Relaxed structures from a DFT study of a single Rh adatom on Rh(111) with Pt in a quarter of its top layer

They can include metastable forms and reference structures, such as a clean host or a free molecule. Learned potentials proposed many of the starting structures, and made any amorphous part.

A clean slab (Pt4Rh60, net moment 1.2 μB), relaxed in r2SCAN+rVV10 with the first 32 atoms held:
64
Lattice="10.7147 0 0 5.3573 9.2792 0 0 0 22.1" pbc="T T F"
Rh 1.339 0.773 2
Rh 4.018 0.773 2
Rh 6.697 0.773 2
Rh 9.375 0.773 2
Rh 2.679 3.093 2
Rh 5.357 3.093 2
Rh 8.036 3.093 2
Rh 10.715 3.093 2
Rh 4.018 5.413 2
Rh 6.697 5.413 2
Rh 9.375 5.413 2
Rh 12.054 5.413 2
Rh 5.357 7.733 2
Rh 8.036 7.733 2
Rh 10.715 7.733 2
Rh 13.393 7.733 2
Rh 2.679 1.546 4.187
Rh 5.357 1.546 4.187
Rh 8.036 1.546 4.187
Rh 10.715 1.546 4.187
Rh 4.018 3.866 4.187
Rh 6.697 3.866 4.187
Rh 9.375 3.866 4.187
Rh 12.054 3.866 4.187
Rh 5.357 6.186 4.187
Rh 8.036 6.186 4.187
Rh 10.715 6.186 4.187
Rh 13.393 6.186 4.187
Rh 6.697 8.506 4.187
Rh 9.375 8.506 4.187
Rh 12.054 8.506 4.187
Rh 14.733 8.506 4.187
Rh 4.018 2.32 6.337
Rh 6.697 2.328 6.332
Rh 9.375 2.32 6.337
Rh 12.054 2.328 6.332
Rh 5.364 4.636 6.332
Rh 8.029 4.636 6.332
Rh 10.721 4.636 6.332
Rh 13.387 4.636 6.332
Rh 6.697 6.959 6.337
Rh 9.375 6.967 6.332
Rh 12.054 6.959 6.337
Rh 14.733 6.967 6.332
Rh 8.043 9.275 6.332
Rh 10.708 9.275 6.332
Rh 13.4 9.275 6.332
Rh 16.065 9.275 6.332
Rh 4.018 0.773 8.509
Rh 9.375 0.773 8.509
Rh 2.679 3.093 8.509
Rh 5.357 3.093 8.509
Rh 8.036 3.093 8.509
Rh 10.715 3.093 8.509
Rh 6.697 5.413 8.509
Rh 12.054 5.413 8.509
Rh 5.357 7.733 8.509
Rh 8.036 7.733 8.509
Rh 10.715 7.733 8.509
Rh 13.393 7.733 8.509
Pt 1.339 0.773 8.569
Pt 6.697 0.773 8.569
Pt 4.018 5.413 8.569
Pt 9.375 5.413 8.569

A clean slab (Pt4Rh60), relaxed in PBEsol with the first 32 atoms held:
64
Lattice="10.692 0 0 5.346 9.2596 0 0 0 22.0534" pbc="T T F"
Rh 1.337 0.772 1.996
Rh 4.01 0.772 1.996
Rh 6.683 0.772 1.996
Rh 9.355 0.772 1.996
Rh 2.673 3.087 1.996
Rh 5.346 3.087 1.996
Rh 8.019 3.087 1.996
Rh 10.692 3.087 1.996
Rh 4.01 5.401 1.996
Rh 6.683 5.402 1.996
Rh 9.355 5.401 1.996
Rh 12.028 5.402 1.996
Rh 5.346 7.716 1.996
Rh 8.019 7.716 1.996
Rh 10.692 7.716 1.996
Rh 13.365 7.716 1.996
Rh 2.673 1.543 4.178
Rh 5.346 1.543 4.178
Rh 8.019 1.543 4.178
Rh 10.692 1.543 4.178
Rh 4.01 3.858 4.178
Rh 6.683 3.858 4.178
Rh 9.355 3.858 4.178
Rh 12.028 3.858 4.178
Rh 5.346 6.173 4.178
Rh 8.019 6.173 4.178
Rh 10.692 6.173 4.178
Rh 13.365 6.173 4.178
Rh 6.683 8.488 4.178
Rh 9.355 8.488 4.178
Rh 12.028 8.488 4.178
Rh 14.702 8.488 4.178
Rh 4.01 2.315 6.319
Rh 6.683 2.322 6.313
Rh 9.356 2.315 6.319
Rh 12.029 2.322 6.313
Rh 5.352 4.626 6.313
Rh 8.013 4.626 6.313
Rh 10.698 4.626 6.313
Rh 13.359 4.626 6.313
Rh 6.683 6.945 6.319
Rh 12.028 6.945 6.319
Rh 9.355 6.952 6.313
Rh 14.702 6.952 6.313
Rh 8.025 9.256 6.313
Rh 10.686 9.256 6.313
Rh 13.371 9.256 6.313
Rh 16.032 9.256 6.313
Pt 1.337 0.772 8.539
Rh 4.01 0.773 8.476
Pt 6.683 0.772 8.539
Rh 9.356 0.773 8.476
Rh 2.674 3.086 8.476
Rh 5.345 3.086 8.476
Rh 8.02 3.086 8.476
Rh 10.691 3.086 8.476
Pt 4.01 5.401 8.539
Rh 6.683 5.403 8.476
Pt 9.355 5.401 8.539
Rh 12.028 5.403 8.476
Rh 5.347 7.715 8.476
Rh 8.018 7.715 8.476
Rh 10.694 7.715 8.476
Rh 13.364 7.715 8.476

A clean slab (Pt4Rh60), relaxed in RPBE with the first 32 atoms held:
64
Lattice="10.9002 0 0 5.4501 9.4399 0 0 0 22.4828" pbc="T T F"
Rh 1.363 0.787 2.035
Rh 4.088 0.787 2.035
Rh 6.813 0.787 2.035
Rh 9.538 0.787 2.035
Rh 2.725 3.147 2.035
Rh 5.45 3.147 2.035
Rh 8.175 3.147 2.035
Rh 10.9 3.147 2.035
Rh 4.088 5.507 2.035
Rh 6.813 5.507 2.035
Rh 9.538 5.507 2.035
Rh 12.263 5.507 2.035
Rh 5.45 7.867 2.035
Rh 8.175 7.867 2.035
Rh 10.9 7.867 2.035
Rh 13.625 7.867 2.035
Rh 2.725 1.573 4.26
Rh 5.45 1.573 4.26
Rh 8.175 1.573 4.26
Rh 10.9 1.573 4.26
Rh 4.088 3.933 4.26
Rh 6.813 3.933 4.26
Rh 9.538 3.933 4.26
Rh 12.263 3.933 4.26
Rh 5.45 6.293 4.26
Rh 8.175 6.293 4.26
Rh 10.9 6.293 4.26
Rh 13.625 6.293 4.26
Rh 6.813 8.653 4.26
Rh 9.538 8.653 4.26
Rh 12.263 8.653 4.26
Rh 14.988 8.653 4.26
Rh 4.088 2.36 6.436
Rh 6.813 2.367 6.43
Rh 9.538 2.36 6.436
Rh 12.263 2.367 6.43
Rh 5.456 4.716 6.43
Rh 8.169 4.716 6.43
Rh 10.907 4.716 6.43
Rh 13.619 4.716 6.43
Rh 6.813 7.08 6.436
Rh 9.538 7.087 6.43
Rh 12.263 7.08 6.436
Rh 14.988 7.087 6.43
Rh 8.182 9.436 6.43
Rh 10.894 9.436 6.43
Rh 13.632 9.436 6.43
Rh 16.344 9.436 6.43
Rh 4.088 0.789 8.637
Rh 9.538 0.789 8.637
Rh 2.727 3.146 8.637
Rh 5.448 3.146 8.637
Rh 8.177 3.146 8.637
Rh 10.898 3.146 8.637
Rh 6.813 5.509 8.637
Rh 12.263 5.509 8.637
Rh 5.452 7.865 8.637
Rh 8.173 7.865 8.637
Rh 10.902 7.865 8.637
Rh 13.623 7.865 8.637
Pt 1.363 0.787 8.707
Pt 6.813 0.787 8.707
Pt 4.088 5.507 8.707
Pt 9.538 5.507 8.707
